Relaxed point defects in Pd13Ge2 (P-1)

Each is one defect in a periodic cell, named by the atoms that it adds and removes. Nearby atoms may have rearranged, and its site needn't be the most stable one. Unless it was free, the lattice is the bulk crystal's, which may come from another functional.

One interstitial C atom (CGe8Pd52), relaxed in r2SCAN with the lattice free:
61
Lattice="4.5488 4.01 -6.9847 6.5404 2.4156 7.0029 9.0344 -6.4429 -0.006" pbc="T T T"
Pd 4.55 4 -6.962
Pd 6.954 3.066 -5.931
Pd 10.171 -0.725 -5.326
Pd 9.321 2.057 -4.899
Pd 12.701 -1.617 -4.521
Pd 6.762 0.973 -4.199
Pd 11.793 1.05 -4.198
Ge 9.812 -2.804 -3.822
Ge 5.777 3.682 -3.831
Ge 13.855 0.253 -3.216
Ge 8.806 0.299 -3.082
Pd 7.848 2.995 -2.761
Pd 11.869 -3.513 -2.726
Pd 5.805 -0.904 -2.487
Pd 10.902 -0.901 -2.486
Pd 15.977 -0.84 -2.522
Pd 10.295 2.009 -2.05
Pd 9.272 -4.493 -2.019
Pd 5.3 1.947 -2.033
Pd 13.532 -1.732 -1.632
Pd 8.447 -1.711 -1.539
Pd 9.45 4.765 -1.516
Pd 12.649 0.9 -1.118
Pd 7.636 0.923 -0.997
Pd 2.57 0.952 -0.889
Pd 10.835 -2.756 -0.367
Pd 5.786 -2.748 -0.352
Pd 6.842 3.719 -0.388
Pd 11.832 3.729 -0.396
C 15.976 1.857 -0.212
Pd 5.032 -0.01 0.008
Pd 10.065 -0.004 -0.016
Pd 15.11 0.015 -0.029
Pd 13.331 -3.697 0.349
Pd 8.318 -3.677 0.421
Pd 9.295 2.732 0.383
Pd 14.265 2.721 0.377
Pd 12.55 -0.955 0.856
Pd 17.531 -0.985 1.039
Pd 7.472 -0.943 0.977
Pd 11.729 1.683 1.423
Pd 6.676 1.681 1.509
Pd 10.617 -4.747 1.605
Pd 14.851 -2.004 2.039
Pd 9.82 -1.935 2.055
Pd 10.855 4.384 2.087
Pd 14.237 0.803 2.524
Pd 4.206 0.877 2.462
Pd 9.307 0.884 2.508
Pd 12.269 -2.951 2.682
Pd 8.247 3.428 2.761
Ge 11.467 -0.287 2.958
Ge 6.307 -0.288 3.09
Ge 14.259 -3.706 3.867
Ge 10.239 2.743 3.976
Pd 8.333 -0.975 4.223
Pd 13.392 -1.065 4.253
Pd 7.34 1.583 4.498
Pd 10.767 -1.99 4.834
Pd 9.871 0.786 5.52
Pd 13.165 -3.07 6.096
